Relaxed surfaces of Se2Hg13 (C2/m)

Miller indices refer to the conventional cell with roughly a = 7.9 Å, b = 4.2 Å, c = 25.0 Å, beta = 102.3°. A slab's termination, or an adsorbate's site, needn't be the most stable one. Unless it was free, the lattice is the bulk crystal's, which may come from another functional.

A (001) slab (13 Hg and 2 Se atoms), relaxed in r2SCAN:
15
Lattice="4.1648 0 0 -2.0824 3.8793 0 0 0 37.0325" pbc="T T F"
Se 2.082 3.363 7.012
Hg 2.082 0.87 7.743
Hg 0 1.927 9.939
Hg 2.082 3.3 11.698
Hg 2.082 0.817 13.462
Hg 0 2.227 15.168
Hg 2.082 3.652 16.84
Hg 2.082 1.212 18.516
Hg 0 2.651 20.193
Hg 0 0.197 21.864
Hg 2.082 1.607 23.57
Hg 0 3.004 25.334
Hg 0 0.497 27.094
Hg 2.082 1.554 29.289
Se 0 2.94 30.02

A (112) slab (52 Hg and 8 Se atoms), relaxed in r2SCAN with the first 22 atoms held:
60
Lattice="4.4028 0 0 -0.7604 26.9866 0 0 0 27.3782" pbc="T T F"
Hg 0.312 11.469 11.495
Hg -0.579 25.789 11.525
Se 2.565 21.843 11.789
Hg 2.516 9.47 11.981
Se 1.707 24.084 12.174
Hg 0.448 20.138 12.438
Hg 0.317 7.472 12.467
Hg 2.523 5.466 12.952
Hg 2.731 18.169 12.981
Hg 0.31 3.46 13.428
Hg 0.552 16.165 13.477
Hg 2.511 1.434 13.901
Hg 2.752 14.139 13.95
Hg 0.539 12.134 14.426
Hg -0.429 26.417 14.397
Hg 2.745 10.128 14.911
Hg 1.854 24.448 14.941
Se 0.595 20.502 15.204
Hg 0.546 8.129 15.397
Se -0.263 22.743 15.589
Hg 2.75 6.131 15.883
Hg 2.881 18.797 15.853
Hg 2.613 14.732 7.046
Hg 0.417 16.994 7.47
Hg 0.435 2.109 7.569
Se -0.08 23.027 7.913
Hg 2.581 0.147 7.974
Hg 2.666 4.175 8.011
Hg 2.625 10.896 8.069
Hg 2.708 7.296 8.223
Hg 0.408 13.085 8.599
Se -0.457 25.294 8.581
Hg 2.128 22.054 9.155
Hg 0.283 19.749 9.307
Hg 0.46 9.065 9.492
Hg 2.552 17.728 9.92
Hg 0.596 5.58 10.013
Hg 0.346 15.661 10.49
Hg 0.045 2.654 10.577
Hg 2.307 0.656 10.944
Hg 2.541 13.554 10.959
Hg 0.521 4.045 16.419
Hg 0.755 16.944 16.434
Hg 3.018 14.945 16.802
Hg 2.716 1.938 16.888
Hg 2.466 12.019 17.365
Hg -0.251 26.858 17.458
Hg 2.602 8.535 17.886
Hg 2.019 24.837 18.071
Hg 0.173 22.532 18.223
Hg 2.654 4.514 18.779
Se 2.759 19.292 18.798
Hg 0.354 10.304 19.155
Hg 0.438 6.703 19.309
Hg 0.396 13.425 19.367
Hg 0.481 17.453 19.405
Se 2.382 21.559 19.465
Hg 2.627 15.49 19.809
Hg 2.646 0.606 19.908
Hg 0.449 2.867 20.332

A (111) slab (78 Hg and 12 Se atoms), relaxed in r2SCAN with the first 36 atoms held:
90
Lattice="8.8057 0 0 1.6726 25.872 0 0 0 24.8286" pbc="T T F"
Hg 4.7 20.374 10.476
Hg 9.103 20.374 10.476
Hg 4.486 11.619 10.633
Hg 8.889 11.619 10.633
Hg 4.271 2.864 10.79
Hg 8.674 2.864 10.79
Hg 2.521 18.452 11.231
Hg 6.924 18.452 11.231
Hg 2.287 9.702 11.379
Hg 6.689 9.702 11.379
Hg 2.151 0.984 11.589
Hg 6.554 0.984 11.589
Hg 4.722 16.506 11.968
Hg 9.125 16.506 11.968
Hg 4.493 7.777 12.124
Hg 8.896 7.777 12.124
Se 2.565 22.979 12.371
Se 6.968 22.979 12.371
Se 1.707 25.252 12.457
Se 6.109 25.252 12.457
Hg 2.509 14.581 12.705
Hg 6.912 14.581 12.705
Hg 2.28 5.852 12.86
Hg 6.683 5.852 12.86
Hg 4.851 21.375 13.24
Hg 9.254 21.375 13.24
Hg 4.715 12.657 13.45
Hg 9.118 12.657 13.45
Hg 4.48 3.907 13.597
Hg 8.883 3.907 13.597
Hg 2.731 19.495 14.038
Hg 7.133 19.495 14.038
Hg 2.516 10.74 14.196
Hg 6.919 10.74 14.196
Hg 2.301 1.985 14.353
Hg 6.704 1.985 14.353
Hg 6.376 20.099 7.401
Hg 7.857 6.286 7.518
Hg 8.966 3.335 7.561
Hg 3.283 20.029 7.598
Hg 9.23 19.096 7.701
Hg 5.838 2.809 7.818
Hg 6.23 10.885 8.031
Hg 2.796 7.361 8.095
Hg 2.9 10.6 8.069
Hg 8.202 13.363 8.237
Hg 3.086 4.128 8.268
Se 8.699 23.363 8.431
Se 4.353 23.589 8.445
Hg 0.078 0.369 8.541
Se 8.113 25.776 8.468
Se 2.549 0.103 8.736
Hg 5.032 17.492 8.685
Hg 8.923 8.926 8.812
Hg 2.212 16.438 8.846
Hg 7.949 16.442 8.845
Hg 5.609 7.898 9.086
Hg 2.309 13.564 9.644
Hg 2.245 22.303 9.642
Hg 5.611 14.329 9.702
Hg 6.59 22.349 9.686
Hg 6.271 4.994 10.014
Hg 1.009 5.613 10.075
Hg 1.59 16.745 14.753
Hg 5.134 17.365 14.814
Hg 4.815 0.01 15.142
Hg 5.793 8.03 15.126
Hg 0.354 0.055 15.187
Hg 9.096 8.794 15.185
Hg 5.795 14.46 15.743
Hg 0.387 5.921 15.982
Hg 3.456 5.917 15.984
Hg 2.482 13.433 16.016
Hg 6.372 4.866 16.143
Se 8.856 22.256 16.093
Hg 2.521 21.99 16.287
Se 4.965 22.454 16.361
Se 8.724 24.642 16.383
Se 4.378 24.868 16.398
Hg 3.203 8.995 16.592
Hg 8.318 18.231 16.561
Hg 8.608 14.998 16.733
Hg 5.175 11.473 16.797
Hg 8.505 11.759 16.76
Hg 5.567 19.55 17.01
Hg 2.175 3.262 17.128
Hg 8.122 2.33 17.23
Hg 3.548 16.073 17.31
Hg 2.439 19.024 17.267
Hg 5.028 2.26 17.428
